Relaxed structures from a DFT study of Co at the coincidence interface of Mo(110) with β-Si3N4(0001)

They can include metastable forms and reference structures, such as a clean host or a free molecule. Learned potentials proposed many of the starting structures, and made any amorphous part.

A periodic cell (CoMo89N64Si48, net moment 1.6 μB), relaxed in r2SCAN with the first 43 atoms held:
202
Lattice="0 7.7175 0 -13.6428 0 0 -1.589 -1.1952 25.0863" pbc="T T T"
Mo -8.42 0.877 0.298
Mo -11.044 1.123 0.42
Mo -5.679 1.087 0.377
Mo -12.134 3.573 0.398
Mo -6.43 3.648 0.365
Mo -1.152 3.65 0.389
Mo -9.145 3.692 0.401
Mo -12.894 6.326 0.419
Mo -1.97 6.362 0.403
Mo -0.095 1.065 0.539
Mo -3.803 3.901 0.468
Mo -4.747 6.328 0.488
Mo -2.956 1.171 0.599
Mo -10.226 6.048 0.669
Mo -7.429 6.262 0.733
N -11.529 1.501 22.033
N -2.222 1.028 22.066
N -6.637 1.457 22.091
Si -14.833 2.458 22.116
N -9.056 4.964 22.099
N -4.761 5.199 22.065
N -13.46 5.405 22.12
Si -10.848 -0.092 22.189
Si -8.401 1.648 22.213
Si -4.013 3.615 22.18
N -2.261 3.849 22.215
Si -1.586 5.47 22.223
Si -7.99 6.339 22.232
N -9.079 0.025 22.329
N -4.514 -0.034 23.431
Si -12.052 2.371 23.426
N -13.751 2.521 23.428
Si -2.784 0.249 23.51
Si -5.623 1.343 23.496
Si -12.49 5.491 23.542
Si -5.175 6.053 23.508
N -11.491 -0.788 23.635
N -8.998 2.539 23.582
N -4.45 2.666 23.573
N -11.335 4.028 23.596
Si -9.538 4.213 23.588
N -6.906 6.341 23.62
N -2.11 6.243 23.74
Mo -10.155 2.35 2.579
Mo -7.41 2.395 2.605
Mo -0.171 4.97 2.606
Mo -11.984 7.51 2.646
Mo -6.501 -0.114 2.725
Mo -12.905 2.387 2.702
Mo -4.703 2.434 2.679
Mo -1.972 2.44 2.66
Mo -11.081 4.904 2.686
Mo -8.313 4.919 2.748
Mo -5.596 4.963 2.727
Mo -2.884 5.005 2.68
Mo -9.25 7.542 2.688
Mo -1.073 7.531 2.674
Mo -3.81 7.551 2.684
Mo -13.807 1.106 4.895
Mo -11.074 1.092 4.903
Mo -8.356 1.099 4.891
Mo -5.607 1.11 4.894
Mo -2.881 1.108 4.913
Mo -11.99 3.654 4.894
Mo -9.254 3.653 4.895
Mo -6.515 3.664 4.917
Mo -3.779 3.679 4.913
Mo -1.07 3.689 4.914
Mo -12.891 6.242 4.891
Mo -10.174 6.24 4.904
Mo -7.435 6.245 4.924
Mo -4.705 6.244 4.921
Mo -1.973 6.253 4.915
Mo -11.994 -0.188 7.126
Mo -9.252 -0.187 7.121
Mo -6.515 -0.187 7.148
Mo -3.778 -0.179 7.147
Mo -1.071 -0.186 7.139
Mo -12.9 2.388 7.128
Mo -10.169 2.38 7.119
Mo -7.421 2.393 7.122
Mo -4.682 2.392 7.137
Mo -13.802 4.952 7.149
Mo -11.088 4.95 7.133
Mo -8.353 4.955 7.122
Mo -5.591 4.964 7.147
Mo -1.973 2.393 7.151
Mo -2.88 4.975 7.164
Mo -5.622 1.037 9.322
Mo -11.086 1.109 9.333
Mo -8.332 1.102 9.33
Mo -9.251 3.659 9.339
Mo -6.532 3.682 9.303
Mo -12.908 6.258 9.345
Mo -13.831 1.141 9.393
Mo -2.875 1.058 9.398
Mo -11.969 3.643 9.396
Mo -3.786 3.672 9.395
Mo -1.079 3.678 9.39
Mo -10.168 6.208 9.354
Mo -7.423 6.219 9.353
Mo -4.713 6.226 9.437
Mo -1.99 6.255 9.419
Mo -12.023 -0.194 11.449
Mo -9.204 -0.165 11.408
Mo -4.751 2.402 11.372
Mo -7.405 2.401 11.489
Mo -13.602 4.977 11.491
Co -1.053 -0.211 11.57
Mo -6.491 -0.11 11.629
Mo -12.934 2.313 11.597
Mo -10.222 2.315 11.59
Mo -8.326 4.833 11.559
Mo -10.991 4.996 11.591
Mo -5.655 5.03 11.646
Mo -2.062 2.226 11.734
Mo -2.832 5.013 11.653
Mo -3.77 -0.063 11.775
N -2.334 0.648 13.129
N -2.38 3.621 13.325
N -11.575 1.42 13.35
Si -1.338 6.192 13.394
N -6.797 1.325 13.453
Si -4.125 3.529 13.495
N -9.12 4.978 13.522
N -4.665 5.2 13.5
Si -10.916 -0.284 13.561
Si -8.534 1.597 13.579
Si -14.322 3.393 13.584
Si -8.017 6.342 13.572
N -9.181 -0.039 13.658
N -13.677 5.049 13.769
N -4.593 0.025 14.713
Si -2.833 0.263 14.806
Si -5.706 1.405 14.832
N -11.367 3.868 14.829
Si -12.05 2.243 14.85
Si -9.614 4.08 14.9
Si -5.252 6.109 14.86
N -13.788 2.503 14.97
N -8.922 2.48 15.013
N -4.625 2.781 14.971
Si -12.446 5.233 14.997
N -7.009 6.276 14.987
N -1.999 6.465 14.965
N -11.457 6.671 15.017
N -2.326 1.101 16.279
N -11.597 1.411 16.331
N -6.631 1.432 16.344
Si -1.229 2.476 16.324
N -2.28 3.898 16.266
N -4.772 5.292 16.339
Si -10.862 -0.187 16.418
N -9.102 -0.003 16.398
Si -8.388 1.612 16.416
Si -4.047 3.682 16.351
N -9.116 4.904 16.374
N -13.431 5.305 16.436
Si -1.545 5.505 16.353
Si -8.042 6.3 16.407
N -4.566 0.024 17.735
Si -2.808 0.222 17.741
Si -5.616 1.442 17.769
Si -12.116 2.276 17.759
N -13.887 2.421 17.775
N -8.866 2.477 17.848
N -4.552 2.852 17.799
N -11.391 3.885 17.793
Si -9.625 4.07 17.816
Si -5.282 6.128 17.783
N -7.048 6.287 17.842
N -2.047 6.345 17.802
Si -12.435 5.306 17.853
N -11.371 6.713 17.865
N -2.287 1.037 19.2
N -11.607 1.445 19.208
N -6.599 1.468 19.226
Si -1.23 2.452 19.216
Si -4.033 3.677 19.249
N -2.274 3.874 19.232
N -4.794 5.27 19.223
Si -10.843 -0.147 19.289
N -9.083 0.028 19.319
Si -8.363 1.637 19.29
N -9.102 4.913 19.253
N -13.434 5.351 19.28
Si -1.564 5.488 19.266
Si -8.038 6.321 19.295
Si -2.799 0.193 20.646
Si -12.103 2.323 20.624
N -13.869 2.452 20.64
N -11.36 -0.961 20.744
N -4.561 0.006 20.676
Si -5.607 1.431 20.662
N -8.863 2.485 20.729
N -4.522 2.817 20.688
N -11.384 3.934 20.713
Si -9.606 4.09 20.704
Si -12.43 5.355 20.706
Si -5.279 6.107 20.67
N -7.038 6.313 20.73
N -2.073 6.307 20.726

A periodic cell (CoMo89N64Si48, net moment 1.8 μB), relaxed in r2SCAN with the first 43 atoms held:
202
Lattice="0 7.7175 0 -13.6428 0 0 -1.589 -1.1952 25.0863" pbc="T T T"
Mo -8.42 0.877 0.298
Mo -11.044 1.123 0.42
Mo -5.679 1.087 0.377
Mo -12.134 3.573 0.398
Mo -6.43 3.648 0.365
Mo -1.152 3.65 0.389
Mo -9.145 3.692 0.401
Mo -12.894 6.326 0.419
Mo -1.97 6.362 0.403
Mo -0.095 1.065 0.539
Mo -3.803 3.901 0.468
Mo -4.747 6.328 0.488
Mo -2.956 1.171 0.599
Mo -10.226 6.048 0.669
Mo -7.429 6.262 0.733
N -11.529 1.501 22.033
N -2.222 1.028 22.066
N -6.637 1.457 22.091
Si -14.833 2.458 22.116
N -9.056 4.964 22.099
N -4.761 5.199 22.065
N -13.46 5.405 22.12
Si -10.848 -0.092 22.189
Si -8.401 1.648 22.213
Si -4.013 3.615 22.18
N -2.261 3.849 22.215
Si -1.586 5.47 22.223
Si -7.99 6.339 22.232
N -9.079 0.025 22.329
N -4.514 -0.034 23.431
Si -12.052 2.371 23.426
N -13.751 2.521 23.428
Si -2.784 0.249 23.51
Si -5.623 1.343 23.496
Si -12.49 5.491 23.542
Si -5.175 6.053 23.508
N -11.491 -0.788 23.635
N -8.998 2.539 23.582
N -4.45 2.666 23.573
N -11.335 4.028 23.596
Si -9.538 4.213 23.588
N -6.906 6.341 23.62
N -2.11 6.243 23.74
Mo -10.162 2.356 2.582
Mo -7.415 2.401 2.606
Mo -0.173 4.975 2.608
Mo -11.987 7.516 2.649
Mo -6.507 -0.106 2.722
Mo -12.909 2.392 2.702
Mo -4.707 2.44 2.677
Mo -1.976 2.443 2.662
Mo -11.085 4.912 2.689
Mo -8.32 4.925 2.749
Mo -5.599 4.967 2.727
Mo -2.886 5.01 2.681
Mo -9.254 7.548 2.687
Mo -1.075 7.536 2.675
Mo -3.813 7.555 2.683
Mo -13.811 1.114 4.902
Mo -11.082 1.102 4.905
Mo -8.369 1.111 4.891
Mo -5.616 1.119 4.894
Mo -2.888 1.117 4.91
Mo -12.002 3.666 4.902
Mo -9.266 3.663 4.899
Mo -6.527 3.676 4.915
Mo -3.786 3.691 4.914
Mo -1.072 3.698 4.918
Mo -10.185 6.249 4.911
Mo -12.9 6.251 4.901
Mo -7.445 6.255 4.925
Mo -4.715 6.254 4.919
Mo -1.979 6.262 4.916
Mo -12.001 -0.175 7.131
Mo -9.27 -0.175 7.127
Mo -6.533 -0.172 7.14
Mo -1.079 -0.161 7.14
Mo -12.906 2.405 7.146
Mo -10.191 2.399 7.133
Mo -7.439 2.404 7.123
Mo -4.702 2.406 7.124
Mo -1.989 2.41 7.141
Mo -11.097 4.96 7.144
Mo -8.369 4.97 7.126
Mo -5.606 4.977 7.143
Mo -3.784 -0.172 7.15
Mo -13.817 4.969 7.165
Mo -2.889 4.989 7.16
Mo -11.096 1.128 9.349
Mo -8.35 1.124 9.322
Mo -5.638 1.05 9.317
Mo -6.542 3.695 9.296
Mo -2.916 1.089 9.369
Mo -13.845 1.164 9.375
Mo -9.276 3.675 9.354
Mo -3.798 3.696 9.393
Mo -1.102 3.692 9.416
Mo -10.188 6.222 9.379
Mo -7.442 6.233 9.35
Mo -4.746 6.248 9.421
Mo -12.904 6.267 9.356
Mo -2.004 6.251 9.444
Mo -12.019 3.702 9.467
Mo -9.2 -0.14 11.406
Mo -4.765 2.421 11.384
Co -13.569 4.963 11.431
Mo -12.062 -0.181 11.491
Mo -1.085 -0.166 11.549
Mo -7.408 2.426 11.489
Mo -8.32 4.842 11.534
Mo -6.501 -0.103 11.617
Mo -12.914 2.306 11.592
Mo -10.211 2.326 11.603
Mo -5.645 5.041 11.645
Mo -2.899 5.024 11.645
Mo -2.085 2.311 11.713
Mo -10.919 5.055 11.702
Mo -3.804 -0.054 11.765
N -2.35 0.695 13.114
N -2.304 3.696 13.334
N -6.765 1.325 13.437
N -11.546 1.396 13.36
Si -1.238 6.074 13.421
Si -4.056 3.523 13.498
N -9.181 4.994 13.503
N -4.632 5.181 13.496
Si -10.888 -0.309 13.582
Si -8.505 1.588 13.575
Si -14.243 3.356 13.55
Si -8.01 6.318 13.559
N -9.155 -0.045 13.658
N -13.568 4.982 13.731
N -4.571 0.003 14.696
Si -2.801 0.23 14.779
Si -5.672 1.394 14.821
N -11.339 3.832 14.847
Si -5.235 6.088 14.849
Si -12.033 2.212 14.858
Si -9.598 4.065 14.897
N -13.769 2.472 14.967
N -8.886 2.474 15.006
N -4.581 2.764 14.963
Si -12.409 5.2 15.006
N -7 6.244 14.973
N -1.973 6.42 14.951
N -11.431 6.646 15.034
N -2.305 1.069 16.264
N -11.578 1.391 16.341
N -6.605 1.422 16.332
Si -1.214 2.451 16.315
N -2.261 3.875 16.275
N -4.759 5.275 16.335
Si -10.841 -0.204 16.429
N -9.081 -0.013 16.398
Si -8.363 1.602 16.411
Si -4.026 3.667 16.351
N -9.101 4.893 16.37
N -13.413 5.285 16.434
Si -1.529 5.483 16.355
Si -8.025 6.286 16.401
N -4.552 0.01 17.73
Si -2.793 0.206 17.73
Si -5.6 1.429 17.766
Si -12.104 2.263 17.761
N -13.876 2.404 17.773
N -8.849 2.468 17.842
N -4.538 2.84 17.799
N -11.378 3.872 17.795
Si -9.612 4.059 17.812
Si -5.269 6.115 17.778
N -7.036 6.277 17.838
N -2.034 6.329 17.8
Si -12.423 5.293 17.856
N -11.356 6.699 17.873
N -2.28 1.027 19.193
N -11.598 1.437 19.212
N -6.589 1.46 19.221
Si -1.222 2.442 19.212
Si -4.025 3.669 19.249
N -2.266 3.865 19.234
N -4.787 5.262 19.222
Si -10.835 -0.154 19.294
N -9.075 0.021 19.319
Si -8.353 1.63 19.288
N -9.093 4.906 19.25
N -13.427 5.342 19.281
Si -1.557 5.479 19.267
Si -8.029 6.314 19.291
Si -2.795 0.19 20.642
Si -12.1 2.32 20.623
N -13.866 2.447 20.64
N -11.356 -0.965 20.748
N -4.557 0.002 20.675
Si -5.603 1.426 20.662
N -8.857 2.482 20.725
N -4.518 2.813 20.69
N -11.379 3.931 20.714
Si -9.601 4.087 20.702
Si -12.426 5.351 20.707
Si -5.275 6.104 20.667
N -7.034 6.309 20.73
N -2.069 6.304 20.724

A periodic cell (CoMo89N64Si48, net moment 2 μB), relaxed in r2SCAN with the first 43 atoms held:
202
Lattice="0 7.7175 0 -13.6428 0 0 -1.589 -1.1952 25.0863" pbc="T T T"
Mo -8.42 0.877 0.298
Mo -11.044 1.123 0.42
Mo -5.679 1.087 0.377
Mo -12.134 3.573 0.398
Mo -6.43 3.648 0.365
Mo -1.152 3.65 0.389
Mo -9.145 3.692 0.401
Mo -12.894 6.326 0.419
Mo -1.97 6.362 0.403
Mo -0.095 1.065 0.539
Mo -3.803 3.901 0.468
Mo -4.747 6.328 0.488
Mo -2.956 1.171 0.599
Mo -10.226 6.048 0.669
Mo -7.429 6.262 0.733
N -11.529 1.501 22.033
N -2.222 1.028 22.066
N -6.637 1.457 22.091
Si -14.833 2.458 22.116
N -9.056 4.964 22.099
N -4.761 5.199 22.065
N -13.46 5.405 22.12
Si -10.848 -0.092 22.189
Si -8.401 1.648 22.213
Si -4.013 3.615 22.18
N -2.261 3.849 22.215
Si -1.586 5.47 22.223
Si -7.99 6.339 22.232
N -9.079 0.025 22.329
N -4.514 -0.034 23.431
Si -12.052 2.371 23.426
N -13.751 2.521 23.428
Si -2.784 0.249 23.51
Si -5.623 1.343 23.496
Si -12.49 5.491 23.542
Si -5.175 6.053 23.508
N -11.491 -0.788 23.635
N -8.998 2.539 23.582
N -4.45 2.666 23.573
N -11.335 4.028 23.596
Si -9.538 4.213 23.588
N -6.906 6.341 23.62
N -2.11 6.243 23.74
Mo -10.161 2.355 2.578
Mo -7.415 2.399 2.605
Mo -0.175 4.974 2.603
Mo -11.989 7.514 2.644
Mo -6.505 -0.109 2.72
Mo -12.91 2.391 2.698
Mo -4.709 2.438 2.676
Mo -1.98 2.447 2.658
Mo -11.085 4.908 2.683
Mo -8.317 4.922 2.746
Mo -5.6 4.965 2.726
Mo -2.889 5.01 2.678
Mo -9.253 7.546 2.682
Mo -1.078 7.536 2.672
Mo -3.816 7.556 2.68
Mo -13.819 1.114 4.885
Mo -11.079 1.098 4.893
Mo -8.362 1.109 4.883
Mo -5.616 1.12 4.893
Mo -2.895 1.116 4.911
Mo -12.001 3.662 4.894
Mo -9.263 3.661 4.889
Mo -6.524 3.671 4.912
Mo -3.791 3.691 4.914
Mo -1.08 3.695 4.905
Mo -12.904 6.248 4.885
Mo -10.182 6.249 4.898
Mo -7.443 6.255 4.921
Mo -4.719 6.253 4.919
Mo -1.984 6.262 4.909
Mo -12.012 -0.171 7.112
Mo -9.263 -0.177 7.112
Mo -6.532 -0.179 7.148
Mo -3.797 -0.171 7.144
Mo -1.084 -0.172 7.135
Mo -12.915 2.4 7.116
Mo -10.174 2.388 7.112
Mo -7.441 2.403 7.124
Mo -4.711 2.405 7.131
Mo -1.996 2.409 7.138
Mo -13.821 4.968 7.142
Mo -11.092 4.96 7.113
Mo -8.36 4.958 7.11
Mo -5.61 4.975 7.149
Mo -2.898 4.986 7.158
Mo -11.101 1.121 9.317
Mo -8.353 1.108 9.338
Mo -5.643 1.051 9.32
Mo -6.562 3.696 9.307
Mo -12.89 6.246 9.324
Mo -10.164 6.241 9.298
Mo -2.917 1.088 9.37
Mo -13.853 1.163 9.359
Mo -11.981 3.649 9.375
Mo -9.284 3.679 9.353
Mo -3.808 3.697 9.397
Mo -1.101 3.706 9.39
Mo -7.456 6.23 9.353
Mo -4.751 6.239 9.443
Mo -2.018 6.274 9.419
Mo -9.254 -0.182 11.423
Mo -4.776 2.423 11.374
Co -11.044 5.053 11.395
Mo -1.045 -0.17 11.533
Mo -12.023 -0.131 11.453
Mo -7.431 2.411 11.499
Mo -13.639 4.995 11.471
Mo -6.518 -0.093 11.626
Mo -10.194 2.304 11.595
Mo -12.906 2.392 11.561
Mo -8.36 4.815 11.604
Mo -5.707 5.045 11.647
Mo -2.102 2.267 11.728
Mo -2.866 5.009 11.666
Mo -3.806 -0.071 11.78
N -2.334 0.674 13.136
N -11.553 1.416 13.349
N -2.357 3.648 13.358
N -6.797 1.326 13.45
Si -4.105 3.519 13.497
N -4.658 5.189 13.491
Si -1.338 6.103 13.463
Si -10.907 -0.288 13.564
Si -8.539 1.576 13.59
Si -14.295 3.36 13.58
N -8.961 4.92 13.564
Si -7.962 6.342 13.593
N -9.165 -0.07 13.67
N -13.647 5.006 13.773
N -4.577 0.024 14.699
Si -2.818 0.258 14.804
Si -5.697 1.4 14.831
N -11.332 3.853 14.838
Si -12.025 2.232 14.852
Si -9.579 4.065 14.913
Si -5.223 6.104 14.863
N -13.768 2.477 14.97
N -8.919 2.453 15.026
N -4.614 2.775 14.973
Si -12.419 5.207 14.996
N -6.97 6.298 15.013
N -2.02 6.438 14.996
N -11.435 6.648 15.011
N -2.31 1.088 16.28
N -11.583 1.394 16.333
N -6.618 1.427 16.346
Si -1.211 2.461 16.325
N -2.263 3.881 16.28
N -4.75 5.283 16.343
Si -10.847 -0.204 16.417
N -9.087 -0.019 16.408
Si -8.376 1.596 16.425
Si -4.032 3.67 16.354
N -9.09 4.892 16.385
N -13.416 5.292 16.435
Si -1.535 5.487 16.374
Si -8.02 6.291 16.418
N -4.554 0.017 17.733
Si -2.795 0.213 17.741
Si -5.605 1.435 17.771
Si -12.102 2.264 17.76
N -13.873 2.41 17.777
N -4.541 2.844 17.803
N -11.379 3.874 17.796
Si -9.612 4.06 17.821
Si -5.268 6.12 17.785
N -2.035 6.337 17.814
N -8.857 2.466 17.853
Si -12.424 5.294 17.855
N -7.032 6.28 17.853
N -11.359 6.701 17.866
N -2.28 1.032 19.2
N -11.598 1.436 19.211
N -6.591 1.462 19.227
Si -1.221 2.446 19.216
N -2.265 3.868 19.237
N -4.784 5.265 19.227
Si -10.835 -0.155 19.29
N -9.076 0.02 19.323
Si -8.356 1.63 19.294
Si -4.025 3.672 19.252
N -9.094 4.907 19.257
N -13.426 5.343 19.282
Si -1.556 5.482 19.274
Si -8.029 6.315 19.299
Si -2.795 0.191 20.646
Si -12.099 2.32 20.623
N -13.864 2.448 20.642
N -11.357 -0.965 20.746
N -4.557 0.004 20.676
Si -5.603 1.428 20.664
N -8.86 2.482 20.729
N -4.518 2.813 20.691
N -11.38 3.93 20.715
Si -9.603 4.086 20.705
Si -12.426 5.351 20.708
Si -5.275 6.105 20.67
N -7.033 6.31 20.735
N -2.069 6.306 20.729

A periodic cell (CoMo89N64Si48, net moment 1 μB), relaxed in r2SCAN with the first 43 atoms held:
202
Lattice="0 7.7175 0 -13.6428 0 0 -1.589 -1.1952 25.0863" pbc="T T T"
Mo -8.42 0.877 0.298
Mo -11.044 1.123 0.42
Mo -5.679 1.087 0.377
Mo -12.134 3.573 0.398
Mo -6.43 3.648 0.365
Mo -1.152 3.65 0.389
Mo -9.145 3.692 0.401
Mo -12.894 6.326 0.419
Mo -1.97 6.362 0.403
Mo -0.095 1.065 0.539
Mo -3.803 3.901 0.468
Mo -4.747 6.328 0.488
Mo -2.956 1.171 0.599
Mo -10.226 6.048 0.669
Mo -7.429 6.262 0.733
N -11.529 1.501 22.033
N -2.222 1.028 22.066
N -6.637 1.457 22.091
Si -14.833 2.458 22.116
N -9.056 4.964 22.099
N -4.761 5.199 22.065
N -13.46 5.405 22.12
Si -10.848 -0.092 22.189
Si -8.401 1.648 22.213
Si -4.013 3.615 22.18
N -2.261 3.849 22.215
Si -1.586 5.47 22.223
Si -7.99 6.339 22.232
N -9.079 0.025 22.329
N -4.514 -0.034 23.431
Si -12.052 2.371 23.426
N -13.751 2.521 23.428
Si -2.784 0.249 23.51
Si -5.623 1.343 23.496
Si -12.49 5.491 23.542
Si -5.175 6.053 23.508
N -11.491 -0.788 23.635
N -8.998 2.539 23.582
N -4.45 2.666 23.573
N -11.335 4.028 23.596
Si -9.538 4.213 23.588
N -6.906 6.341 23.62
N -2.11 6.243 23.74
Mo -10.152 2.36 2.579
Mo -7.406 2.404 2.604
Mo -0.165 4.978 2.606
Mo -11.98 7.519 2.646
Mo -6.495 -0.102 2.719
Mo -12.9 2.395 2.7
Mo -4.698 2.442 2.677
Mo -1.967 2.447 2.66
Mo -11.076 4.912 2.687
Mo -8.308 4.927 2.748
Mo -5.589 4.97 2.727
Mo -2.877 5.012 2.679
Mo -1.068 7.539 2.675
Mo -9.245 7.552 2.683
Mo -3.804 7.558 2.683
Mo -13.797 1.12 4.895
Mo -11.066 1.108 4.903
Mo -8.347 1.116 4.885
Mo -5.597 1.126 4.894
Mo -2.87 1.124 4.913
Mo -11.984 3.673 4.899
Mo -9.244 3.67 4.893
Mo -6.504 3.681 4.915
Mo -3.768 3.7 4.913
Mo -1.058 3.702 4.913
Mo -12.884 6.255 4.894
Mo -10.165 6.257 4.903
Mo -7.423 6.263 4.921
Mo -4.696 6.262 4.918
Mo -1.961 6.269 4.915
Mo -11.984 -0.167 7.129
Mo -9.234 -0.163 7.115
Mo -6.503 -0.16 7.14
Mo -3.762 -0.162 7.144
Mo -1.058 -0.155 7.145
Mo -12.89 2.413 7.138
Mo -10.149 2.403 7.111
Mo -7.408 2.419 7.119
Mo -4.671 2.415 7.129
Mo -1.962 2.423 7.147
Mo -11.069 4.972 7.127
Mo -8.338 4.981 7.119
Mo -5.573 4.989 7.146
Mo -13.791 4.979 7.156
Mo -2.86 4.997 7.161
Mo -11.059 1.137 9.322
Mo -8.311 1.135 9.322
Mo -5.608 1.076 9.318
Mo -9.232 3.688 9.338
Mo -6.516 3.713 9.297
Mo -12.868 6.268 9.346
Mo -2.882 1.114 9.399
Mo -13.822 1.184 9.382
Mo -11.939 3.679 9.383
Mo -3.756 3.717 9.39
Mo -1.057 3.708 9.435
Mo -10.148 6.243 9.355
Mo -7.402 6.251 9.355
Mo -4.704 6.267 9.415
Mo -1.96 6.284 9.433
Mo -9.167 -0.137 11.401
Mo -4.738 2.44 11.352
Mo -12.02 -0.11 11.479
Mo -12.842 2.397 11.55
Mo -7.385 2.427 11.502
Mo -13.554 4.985 11.535
Mo -6.456 -0.071 11.628
Mo -1.051 -0.122 11.59
Mo -10.162 2.356 11.587
Mo -8.29 4.844 11.553
Mo -2.855 4.996 11.644
Mo -10.937 5.064 11.617
Mo -3.75 -0.026 11.677
Mo -5.62 5.054 11.652
Co -2.209 2.151 11.895
N -2.366 0.633 13.137
N -11.554 1.394 13.332
N -2.389 3.614 13.261
N -6.794 1.321 13.456
Si -14.333 3.283 13.486
Si -4.131 3.506 13.505
N -9.175 4.981 13.51
N -4.694 5.158 13.531
Si -1.383 6.053 13.463
Si -10.899 -0.323 13.574
Si -8.53 1.59 13.585
Si -8.031 6.32 13.576
N -9.172 -0.047 13.659
N -13.701 4.968 13.788
N -4.619 -0.004 14.746
Si -2.865 0.234 14.809
Si -5.712 1.381 14.844
Si -12.074 2.206 14.829
N -11.386 3.833 14.834
N -13.819 2.433 14.924
Si -9.637 4.064 14.899
Si -5.269 6.081 14.874
N -8.924 2.473 15.015
N -4.619 2.745 14.978
Si -12.468 5.192 15.001
N -7.03 6.25 14.99
N -2.056 6.418 14.992
N -11.471 6.638 15.019
N -2.339 1.069 16.277
N -11.614 1.39 16.321
Si -1.239 2.442 16.3
N -2.291 3.866 16.263
Si -10.879 -0.207 16.417
N -9.118 -0.016 16.399
N -6.643 1.417 16.351
Si -8.4 1.6 16.419
Si -4.057 3.655 16.356
N -9.135 4.892 16.372
N -13.449 5.283 16.442
N -4.79 5.261 16.351
Si -1.567 5.472 16.372
Si -8.059 6.285 16.41
N -4.577 0.004 17.744
Si -2.819 0.203 17.743
Si -12.126 2.26 17.749
Si -5.625 1.423 17.775
N -13.897 2.402 17.758
N -4.558 2.83 17.806
N -11.403 3.871 17.793
Si -9.638 4.059 17.817
Si -5.294 6.109 17.788
N -7.061 6.274 17.841
N -2.061 6.324 17.814
N -8.876 2.467 17.85
Si -12.447 5.291 17.856
N -11.383 6.699 17.868
N -2.291 1.025 19.198
N -11.614 1.436 19.203
N -6.606 1.458 19.231
Si -1.234 2.44 19.207
N -2.279 3.862 19.233
N -4.803 5.256 19.227
Si -10.851 -0.155 19.288
N -9.091 0.02 19.32
Si -8.37 1.629 19.293
Si -4.039 3.665 19.251
N -9.111 4.906 19.253
N -13.441 5.34 19.286
Si -1.571 5.476 19.275
Si -8.046 6.313 19.295
Si -2.802 0.189 20.647
Si -12.107 2.318 20.62
N -13.872 2.446 20.634
N -11.364 -0.964 20.746
N -4.564 0.001 20.678
Si -5.609 1.425 20.663
N -8.866 2.481 20.73
N -4.524 2.81 20.693
N -11.387 3.929 20.714
Si -9.61 4.086 20.705
Si -12.432 5.35 20.706
Si -5.283 6.102 20.67
N -7.042 6.309 20.73
N -2.077 6.303 20.73
